Relaxed point defects in InGa2Sb3 (Cmc21)

Each is one defect in a periodic cell, named by the atoms that it adds and removes. Nearby atoms may have rearranged, and its site needn't be the most stable one. Unless it was free, the lattice is the bulk crystal's, which may come from another functional.

One interstitial Ga atom (Ga33In16Sb48, charge +1), relaxed in r2SCAN:
97
Lattice="13.258 -7.6552 0 -13.258 -7.6552 0 0 -7.6552 -14.5599" pbc="T T T"
Sb -2.343 -17.923 -14.511
Sb 2.347 -17.923 -14.512
Sb -8.934 -14.122 -14.507
Sb -4.318 -14.104 -14.492
Sb 4.32 -14.103 -14.493
Sb 8.937 -14.123 -14.505
Sb -2.329 -10.294 -14.503
Sb 2.332 -10.294 -14.503
Ga 0.005 -19.084 -13.055
Ga -2.315 -17.852 -11.785
Ga 2.313 -17.85 -11.785
Ga -8.868 -14.076 -11.841
Ga -4.412 -14.066 -11.83
Ga 4.412 -14.067 -11.83
Ga 8.869 -14.077 -11.84
In 0 -13.979 -11.845
Ga -2.266 -10.273 -11.837
Ga 2.265 -10.271 -11.837
In -6.602 -10.195 -11.842
In 6.601 -10.196 -11.842
In -0.001 -6.528 -11.798
Sb 0 -16.686 -11.007
Sb -6.639 -12.895 -11.021
Sb 6.642 -12.896 -11.021
Sb 0.001 -9.198 -10.988
Sb -10.954 -12.734 -10.88
Sb -2.337 -12.737 -10.861
Sb 2.339 -12.735 -10.863
Sb 10.956 -12.735 -10.879
Sb -4.298 -8.891 -10.861
Sb 4.299 -8.89 -10.861
Sb -4.377 -16.526 -10.829
Sb 4.378 -16.526 -10.829
In 0.003 -16.658 -8.155
Ga -4.405 -16.594 -8.158
Ga 4.409 -16.594 -8.157
Ga -11.024 -12.777 -8.193
In -6.625 -12.823 -8.192
Ga -2.246 -12.775 -8.187
Ga 2.25 -12.774 -8.189
In 6.63 -12.823 -8.192
Ga 11.029 -12.778 -8.193
In 0.002 -9.018 -8.159
Ga -4.38 -8.94 -8.19
Ga 4.384 -8.94 -8.19
Sb 0.001 -13.936 -7.393
Sb -6.615 -10.114 -7.379
Sb 6.616 -10.114 -7.379
Sb 0.001 -6.294 -7.389
Sb -4.312 -14.12 -7.208
Sb 4.314 -14.12 -7.21
Sb -10.926 -10.304 -7.228
Sb -2.328 -10.304 -7.212
Sb 2.33 -10.304 -7.212
Sb 10.929 -10.304 -7.23
Sb -4.307 -6.465 -7.233
Sb 4.309 -6.464 -7.234
In -0.001 -14.035 -4.56
Ga -11.011 -10.268 -4.556
Ga 11.01 -10.267 -4.557
In -6.629 -10.212 -4.552
In 6.628 -10.212 -4.552
Ga -4.38 -6.432 -4.559
In 0 -6.381 -4.555
Ga 4.38 -6.432 -4.559
Ga -4.394 -14.092 -4.539
Ga 4.392 -14.092 -4.54
Ga -2.252 -10.271 -4.542
Ga 2.251 -10.271 -4.543
Sb 0.001 -16.754 -3.772
Sb 0.001 -9.098 -3.763
Sb -6.635 -12.924 -3.749
Sb 6.637 -12.925 -3.75
Sb -2.317 -12.744 -3.58
Sb 2.317 -12.744 -3.581
Sb -8.946 -8.912 -3.583
Sb -4.314 -8.908 -3.589
Sb 4.314 -8.908 -3.59
Sb 8.947 -8.913 -3.583
Sb -2.32 -5.083 -3.585
Sb 2.321 -5.084 -3.584
In 0.002 -1.416 -0.95
Ga -2.256 -12.78 -0.913
Ga 2.259 -12.779 -0.914
Ga -8.869 -8.938 -0.917
Ga -4.434 -8.9 -0.928
In 0.002 -8.944 -0.947
Ga 4.44 -8.898 -0.928
Ga 8.873 -8.939 -0.916
In -6.627 -5.163 -0.929
In 6.632 -5.162 -0.928
Ga -2.252 -5.11 -0.915
Ga 2.254 -5.11 -0.915
Sb 0 -13.996 -0.122
Sb -6.638 -10.115 -0.104
Sb 6.639 -10.115 -0.105
Sb 0 -6.253 -0.106

Sb in place of one Ga atom (Ga31In16Sb49, charge +2), relaxed in r2SCAN:
96
Lattice="13.258 -7.6552 0 -13.258 -7.6552 0 0 -7.6552 -14.5599" pbc="T T T"
Sb -2.317 -17.931 -14.506
Sb 2.317 -17.899 -14.526
Sb -4.285 -14.113 -14.525
Sb 4.311 -14.095 -14.509
Sb 8.948 -14.099 -14.502
Sb -2.326 -10.271 -14.506
Sb 2.293 -10.283 -14.527
Ga 2.253 -17.806 -11.876
Ga -4.325 -14.107 -11.873
In -0.004 -14.005 -11.851
Ga 2.173 -10.267 -11.875
In 6.707 -10.216 -11.882
In -6.635 -10.081 -11.88
In -0.076 -6.397 -11.881
Ga -2.237 -17.892 -11.844
Sb -8.867 -14.057 -11.839
Ga 8.865 -14.059 -11.838
Ga 4.387 -14.049 -11.845
Ga -2.246 -10.235 -11.846
Sb -0.005 -16.721 -11.02
Sb 6.626 -12.902 -11.025
Sb -6.484 -12.794 -10.977
Sb -0.012 -9.072 -11.013
Sb -4.294 -16.544 -10.852
Sb 4.312 -16.512 -10.853
Sb -2.318 -12.7 -10.86
Sb 2.319 -12.716 -10.861
Sb 10.927 -12.701 -10.862
Sb -4.295 -8.877 -10.861
Sb -11.085 -12.619 -10.818
Sb 4.315 -9.06 -10.816
Ga -4.381 -16.577 -8.182
In -0.011 -16.623 -8.19
Ga 4.386 -16.572 -8.184
Ga 2.241 -12.754 -8.19
In 6.632 -12.811 -8.197
Ga -2.236 -12.741 -8.189
Ga 11.009 -12.744 -8.193
In -0.006 -8.978 -8.185
Ga -4.38 -8.917 -8.192
In -6.622 -12.796 -8.104
Ga -11.027 -12.744 -8.111
Ga 4.39 -8.928 -8.113
Sb -0.002 -13.913 -7.395
Sb -6.628 -10.07 -7.393
Sb 6.641 -10.1 -7.392
Sb -0.017 -6.268 -7.391
Sb -4.292 -14.107 -7.224
Sb 4.308 -14.098 -7.227
Sb -10.945 -10.252 -7.222
Sb -2.324 -10.272 -7.227
Sb 2.304 -10.283 -7.223
Sb 10.939 -10.276 -7.227
Sb -4.31 -6.446 -7.23
Sb 4.309 -6.444 -7.219
Ga -4.386 -14.059 -4.551
Ga 4.387 -14.056 -4.557
In -0.014 -14.002 -4.564
In -6.622 -10.172 -4.558
Ga -2.242 -10.23 -4.559
In 6.634 -10.163 -4.558
Ga 11.013 -10.232 -4.558
Ga -4.381 -6.403 -4.561
In -0.007 -6.345 -4.555
Ga -11.028 -10.23 -4.549
Ga 2.23 -10.222 -4.55
Ga 4.389 -6.398 -4.535
Sb -0.007 -16.714 -3.765
Sb -6.624 -12.885 -3.76
Sb 6.632 -12.886 -3.774
Sb -0.007 -9.057 -3.756
Sb -2.324 -12.699 -3.59
Sb 2.315 -12.705 -3.6
Sb -8.95 -8.877 -3.598
Sb -4.304 -8.874 -3.597
Sb 4.306 -8.88 -3.601
Sb 8.954 -8.875 -3.589
Sb -2.322 -5.045 -3.589
Sb 2.316 -5.048 -3.593
In -6.541 -5.097 -0.951
Ga -2.26 -12.741 -0.924
Ga 2.166 -12.698 -0.932
Ga -8.869 -9.002 -0.929
In -0.018 -8.963 -0.933
Ga -4.371 -8.928 -0.933
Ga 4.388 -8.901 -0.935
Ga 8.883 -8.907 -0.922
In 6.634 -5.163 -0.931
Ga -2.223 -5.081 -0.923
Ga 2.244 -5.107 -0.925
In -0.018 -1.327 -0.945
Sb -0.024 -13.928 -0.128
Sb -6.61 -10.098 -0.13
Sb 6.628 -10.063 -0.13
Sb -8.943 -6.436 -0.144
Sb 0.002 -6.26 -0.112

Sb in place of one In atom (Ga32In15Sb49, charge +2), relaxed in r2SCAN:
96
Lattice="13.258 -7.6552 0 -13.258 -7.6552 0 0 -7.6552 -14.5599" pbc="T T T"
Sb -2.322 -17.899 -14.53
Sb 2.318 -17.898 -14.526
Sb -8.929 -14.11 -14.53
Sb -4.314 -14.1 -14.509
Sb 4.307 -14.099 -14.51
Sb 8.921 -14.112 -14.529
Sb -2.345 -10.282 -14.528
Sb 2.34 -10.282 -14.527
Ga -2.211 -17.833 -11.88
Ga 2.21 -17.832 -11.876
Ga -8.847 -14.105 -11.877
Ga 8.844 -14.107 -11.876
In -0.001 -13.993 -11.861
In -6.637 -10.18 -11.859
Ga -2.303 -10.232 -11.874
Ga 2.299 -10.229 -11.873
In 6.635 -10.18 -11.86
Ga -4.391 -14.059 -11.845
Ga 4.389 -14.058 -11.846
Sb -0.001 -6.362 -11.846
Sb 0 -16.69 -11.018
Sb -6.644 -12.887 -11.026
Sb 6.644 -12.887 -11.025
Sb -0.002 -9.128 -11.011
Sb -4.307 -16.551 -10.86
Sb 4.309 -16.549 -10.858
Sb -10.903 -12.675 -10.871
Sb -2.308 -12.699 -10.868
Sb 2.309 -12.698 -10.868
Sb 10.903 -12.676 -10.872
Sb -4.329 -8.888 -10.853
Sb 4.329 -8.887 -10.853
Ga -4.392 -16.571 -8.185
In 0.001 -16.629 -8.187
Ga 4.393 -16.57 -8.184
Ga -11.029 -12.755 -8.151
In -6.621 -12.799 -8.194
Ga -2.243 -12.752 -8.196
Ga 2.244 -12.752 -8.196
In 6.624 -12.799 -8.193
Ga 11.031 -12.756 -8.152
Ga -4.393 -8.925 -8.18
Ga 4.393 -8.926 -8.181
In 0.001 -8.969 -8.13
Sb -0.001 -13.913 -7.403
Sb -6.633 -10.09 -7.39
Sb 6.631 -10.09 -7.391
Sb 0 -6.264 -7.373
Sb -4.307 -14.098 -7.222
Sb 4.307 -14.096 -7.222
Sb -10.938 -10.266 -7.229
Sb -2.328 -10.283 -7.225
Sb 2.327 -10.285 -7.225
Sb 10.937 -10.266 -7.232
Sb -4.316 -6.448 -7.236
Sb 4.316 -6.448 -7.238
In -0.002 -13.997 -4.578
In -6.627 -10.174 -4.562
In 6.623 -10.173 -4.562
Ga 11.014 -10.232 -4.551
Ga -4.392 -6.401 -4.558
Ga 4.386 -6.401 -4.56
Ga -4.391 -14.058 -4.547
Ga 4.386 -14.058 -4.546
Ga -11.018 -10.231 -4.549
Ga -2.243 -10.226 -4.546
Ga 2.238 -10.227 -4.546
In -0.002 -6.341 -4.53
Sb -0.002 -16.703 -3.754
Sb -6.631 -12.886 -3.761
Sb 6.627 -12.886 -3.761
Sb -0.001 -9.06 -3.765
Sb -2.312 -12.708 -3.578
Sb 2.308 -12.708 -3.576
Sb -8.948 -8.878 -3.6
Sb -4.311 -8.874 -3.592
Sb 4.308 -8.874 -3.594
Sb 8.945 -8.879 -3.6
Sb -2.328 -5.048 -3.592
Sb 2.325 -5.048 -3.59
Ga -2.302 -12.717 -0.901
Ga 2.295 -12.713 -0.9
In -0.001 -8.96 -0.944
Ga -8.859 -8.925 -0.937
Ga -4.406 -8.907 -0.927
Ga 4.403 -8.908 -0.928
Ga 8.855 -8.926 -0.938
In -6.613 -5.14 -0.937
Ga -2.247 -5.106 -0.924
Ga 2.241 -5.106 -0.922
In 6.608 -5.14 -0.937
In -0.001 -1.396 -0.921
Sb -0.003 -13.924 -0.17
Sb -6.631 -10.09 -0.119
Sb 6.624 -10.091 -0.118
Sb -0.005 -6.257 -0.121

One interstitial In atom (Ga32In17Sb48, charge +1), relaxed in r2SCAN:
97
Lattice="13.258 -7.6552 0 -13.258 -7.6552 0 0 -7.6552 -14.5599" pbc="T T T"
Sb -2.381 -17.901 -14.525
Sb 2.381 -17.9 -14.525
Sb -8.935 -14.123 -14.502
Sb -4.323 -14.104 -14.489
Sb 4.322 -14.103 -14.49
Sb 8.935 -14.124 -14.503
Sb -2.337 -10.309 -14.496
Sb 2.338 -10.307 -14.496
In 0 -19.134 -13.051
Ga -2.347 -17.823 -11.771
Ga 2.341 -17.825 -11.772
Ga -8.873 -14.08 -11.837
Ga -4.419 -14.065 -11.828
Ga 4.417 -14.066 -11.828
Ga 8.87 -14.08 -11.838
In -0.001 -13.974 -11.838
Ga -2.275 -10.294 -11.831
Ga 2.273 -10.295 -11.831
In -6.587 -10.199 -11.839
In 6.582 -10.199 -11.84
In -0.003 -6.611 -11.782
Sb -0.001 -16.671 -10.982
Sb -6.643 -12.898 -11.021
Sb 6.644 -12.899 -11.02
Sb -0.001 -9.264 -10.96
Sb -10.959 -12.743 -10.88
Sb 10.956 -12.742 -10.88
Sb -4.291 -8.893 -10.854
Sb 4.288 -8.893 -10.853
Sb -4.412 -16.517 -10.818
Sb 4.408 -16.518 -10.818
Sb 2.343 -12.751 -10.849
Sb -2.344 -12.75 -10.849
Ga -4.413 -16.597 -8.152
Ga 4.412 -16.597 -8.152
Ga -11.02 -12.79 -8.197
In -6.628 -12.833 -8.191
Ga -2.246 -12.787 -8.174
Ga 2.245 -12.786 -8.174
In 6.629 -12.833 -8.191
Ga 11.019 -12.791 -8.197
Ga -4.385 -8.956 -8.182
Ga 4.385 -8.956 -8.182
In 0 -16.667 -8.139
In 0 -9.03 -8.138
Sb -0.002 -13.946 -7.38
Sb -6.62 -10.127 -7.372
Sb 6.618 -10.126 -7.372
Sb -0.002 -6.298 -7.394
Sb -4.316 -14.126 -7.201
Sb 4.314 -14.125 -7.203
Sb -10.923 -10.315 -7.234
Sb -2.332 -10.314 -7.202
Sb 2.33 -10.313 -7.201
Sb 10.921 -10.314 -7.234
Sb -4.311 -6.478 -7.233
Sb 4.309 -6.477 -7.233
Ga -11.004 -10.268 -4.563
Ga 10.999 -10.268 -4.562
Ga -4.392 -6.422 -4.562
In -0.003 -6.365 -4.561
Ga 4.386 -6.423 -4.562
Ga -4.393 -14.077 -4.534
Ga 4.388 -14.079 -4.535
In -0.003 -14.034 -4.549
Ga -2.252 -10.261 -4.532
Ga 2.247 -10.262 -4.532
In -6.635 -10.2 -4.548
In 6.63 -10.199 -4.547
Sb -0.002 -16.765 -3.791
Sb -0.001 -9.082 -3.767
Sb -6.635 -12.911 -3.745
Sb 6.631 -12.911 -3.745
Sb -2.318 -12.736 -3.574
Sb 2.315 -12.738 -3.573
Sb -8.955 -8.901 -3.581
Sb -4.321 -8.896 -3.594
Sb 4.317 -8.896 -3.593
Sb 8.951 -8.901 -3.581
Sb -2.327 -5.081 -3.585
Sb 2.323 -5.081 -3.584
In 0.001 -8.94 -0.952
In 0.001 -1.48 -0.973
Ga -2.253 -12.785 -0.909
Ga 2.255 -12.784 -0.908
Ga -8.879 -8.937 -0.916
Ga -4.468 -8.89 -0.938
Ga 4.47 -8.889 -0.938
Ga 8.88 -8.939 -0.915
In -6.629 -5.162 -0.925
In 6.631 -5.161 -0.924
Ga -2.256 -5.118 -0.915
Ga 2.257 -5.116 -0.915
Sb -0.001 -14.067 -0.144
Sb -6.656 -10.115 -0.101
Sb 6.654 -10.116 -0.101
Sb -0.001 -6.253 -0.102

Ga in place of one Sb atom (Ga33In16Sb47, charge -2), relaxed in r2SCAN:
96
Lattice="13.258 -7.6552 0 -13.258 -7.6552 0 0 -7.6552 -14.5599" pbc="T T T"
Sb 2.322 -17.959 -14.524
Sb -2.319 -17.913 -14.514
Ga -8.983 -14.102 -14.489
Sb 4.308 -14.089 -14.515
Sb 8.939 -14.088 -14.508
Sb -4.346 -14.049 -14.527
Sb -2.316 -10.258 -14.514
Sb 2.363 -10.243 -14.524
Ga -8.892 -14.064 -12.049
Ga -4.409 -14.037 -11.854
In -6.635 -10.197 -11.875
In 6.598 -10.155 -11.864
In 0.017 -6.324 -11.868
Ga -2.253 -17.875 -11.837
Ga 2.237 -17.901 -11.85
Ga 4.381 -14.054 -11.838
In -0.006 -13.995 -11.848
Ga 8.863 -14.049 -11.835
Ga -2.243 -10.221 -11.838
Ga 2.26 -10.212 -11.85
Sb -0.001 -16.711 -11.04
Sb -6.67 -12.908 -11.049
Sb 6.623 -12.871 -11.034
Sb 0.004 -9.045 -11.047
Sb -4.327 -16.519 -10.881
Sb 4.309 -16.536 -10.881
Sb -10.905 -12.72 -10.874
Sb -2.327 -12.7 -10.871
Sb 2.313 -12.691 -10.875
Sb 10.944 -12.702 -10.873
Sb -4.326 -8.876 -10.878
Sb 4.305 -8.826 -10.868
Ga -4.394 -16.566 -8.206
In 0.004 -16.622 -8.211
Ga 4.389 -16.561 -8.206
In -6.63 -12.793 -8.234
In 6.624 -12.791 -8.205
Ga -11.024 -12.732 -8.216
Ga -2.243 -12.74 -8.198
Ga 2.243 -12.738 -8.201
Ga 11.015 -12.742 -8.2
In 0.002 -8.966 -8.217
Ga -4.395 -8.91 -8.204
Ga 4.385 -8.915 -8.213
Sb -0.001 -13.909 -7.389
Sb -6.633 -10.086 -7.39
Sb 6.624 -10.078 -7.384
Sb -0.002 -6.254 -7.387
Sb -4.317 -14.09 -7.227
Sb 4.309 -14.089 -7.226
Sb -10.938 -10.263 -7.228
Sb -2.322 -10.26 -7.229
Sb 2.319 -10.261 -7.226
Sb 10.937 -10.261 -7.231
Sb -4.314 -6.437 -7.227
Sb 4.305 -6.434 -7.231
Ga -4.388 -14.046 -4.552
In 0.026 -13.981 -4.55
Ga -10.998 -10.199 -4.553
In -6.649 -10.15 -4.555
Ga 2.242 -10.244 -4.552
In 6.626 -10.192 -4.55
Ga 11.023 -10.215 -4.551
Ga 4.387 -6.398 -4.557
In 0 -6.337 -4.554
Ga 4.396 -14.041 -4.544
Ga -2.247 -10.215 -4.548
Ga -4.41 -6.385 -4.547
Sb 0.007 -16.7 -3.736
Sb -6.629 -12.873 -3.748
Sb 6.634 -12.879 -3.7
Sb 0.004 -9.053 -3.744
Sb -2.315 -12.695 -3.583
Sb -8.946 -8.859 -3.552
Sb -4.316 -8.865 -3.573
Sb 4.309 -8.873 -3.578
Sb 8.946 -8.868 -3.584
Sb -2.323 -5.04 -3.585
Sb 2.322 -5.03 -3.588
Sb 2.328 -12.694 -3.547
Ga -2.242 -12.743 -0.898
In 0.023 -8.969 -0.9
Ga -4.4 -8.891 -0.881
Ga 4.397 -8.924 -0.887
Ga 8.856 -8.91 -0.902
Ga -2.251 -5.089 -0.902
Ga 2.24 -5.06 -0.903
In 6.631 -5.113 -0.906
In 0.021 -1.292 -0.885
Ga 2.406 -12.852 -0.836
Ga -8.874 -8.694 -0.845
In -6.842 -5.257 -0.823
Sb 0.014 -13.871 -0.137
Sb -6.665 -10.054 -0.134
Sb 6.641 -10.127 -0.146
Sb 0.001 -6.247 -0.121

In in place of one Sb atom (Ga32In17Sb47, charge -2), relaxed in r2SCAN:
96
Lattice="13.258 -7.6552 0 -13.258 -7.6552 0 0 -7.6552 -14.5599" pbc="T T T"
Sb -2.323 -17.912 -14.518
Sb 2.305 -17.924 -14.528
In -8.979 -14.103 -14.48
Sb 4.311 -14.091 -14.518
Sb 8.941 -14.089 -14.501
Sb -4.308 -14.048 -14.529
Sb -2.304 -10.254 -14.516
Sb 2.356 -10.27 -14.528
Ga 2.237 -17.903 -11.851
Ga -8.89 -14.065 -11.91
Ga -4.409 -14.036 -11.857
In -6.635 -10.199 -11.876
Ga 2.261 -10.214 -11.851
In 6.6 -10.156 -11.866
In 0.018 -6.322 -11.878
Ga -2.254 -17.876 -11.843
Ga 4.382 -14.055 -11.841
In -0.006 -13.996 -11.849
Ga 8.864 -14.049 -11.831
Ga -2.24 -10.221 -11.842
Sb 0.005 -9.043 -11.055
Sb -0.002 -16.714 -11.046
Sb -6.653 -12.898 -11.017
Sb 6.623 -12.872 -11.033
Sb -4.326 -16.519 -10.884
Sb 4.31 -16.536 -10.884
Sb -2.328 -12.7 -10.875
Sb 2.313 -12.693 -10.874
Sb 10.947 -12.701 -10.876
Sb -4.324 -8.879 -10.883
Sb -10.926 -12.713 -10.845
Sb 4.308 -8.85 -10.84
Ga -4.393 -16.564 -8.209
In 0 -16.624 -8.219
Ga 4.388 -16.561 -8.206
In -6.616 -12.788 -8.211
In 6.624 -12.792 -8.202
Ga -11.036 -12.727 -8.199
Ga -2.244 -12.739 -8.203
Ga 2.244 -12.739 -8.2
Ga 11.019 -12.739 -8.204
In 0.002 -8.961 -8.224
Ga -4.389 -8.911 -8.211
Ga 4.386 -8.925 -8.197
Sb -0.004 -13.913 -7.403
Sb -6.628 -10.079 -7.394
Sb 6.629 -10.078 -7.383
Sb -0.007 -6.256 -7.38
Sb -4.309 -14.094 -7.223
Sb 4.31 -14.09 -7.219
Sb -10.943 -10.259 -7.229
Sb -2.318 -10.26 -7.236
Sb 2.313 -10.259 -7.229
Sb 10.936 -10.261 -7.233
Sb -4.309 -6.438 -7.241
Sb 4.305 -6.433 -7.237
Ga -4.386 -14.049 -4.552
In 0.014 -13.984 -4.568
Ga -11.007 -10.207 -4.563
In -6.639 -10.156 -4.567
Ga -2.249 -10.215 -4.555
Ga 2.234 -10.235 -4.564
In 6.632 -10.184 -4.556
Ga 11.024 -10.214 -4.554
Ga -4.4 -6.388 -4.566
Ga 4.386 -6.401 -4.564
Ga 4.396 -14.043 -4.532
In -0.003 -6.339 -4.549
Sb -6.629 -12.878 -3.755
Sb 0.007 -16.698 -3.74
Sb 6.65 -12.873 -3.73
Sb -0.002 -9.054 -3.744
Sb -2.318 -12.693 -3.586
Sb 2.309 -12.685 -3.579
Sb -8.946 -8.882 -3.582
Sb -4.315 -8.863 -3.58
Sb 4.308 -8.875 -3.586
Sb 8.95 -8.868 -3.58
Sb -2.323 -5.037 -3.588
Sb 2.322 -5.035 -3.591
Ga 2.312 -12.781 -0.889
Ga -2.264 -12.737 -0.903
In 0.006 -8.951 -0.902
Ga -4.395 -8.888 -0.889
Ga 4.399 -8.921 -0.896
Ga 8.877 -8.896 -0.899
Ga -8.855 -8.818 -0.896
In -6.738 -5.198 -0.868
Ga -2.23 -5.078 -0.907
Ga 2.237 -5.077 -0.907
In 6.64 -5.14 -0.914
In 0.031 -1.285 -0.891
Sb -0.017 -13.86 -0.146
Sb -6.638 -10.093 -0.137
Sb 6.659 -10.095 -0.147
Sb 0.003 -6.243 -0.121
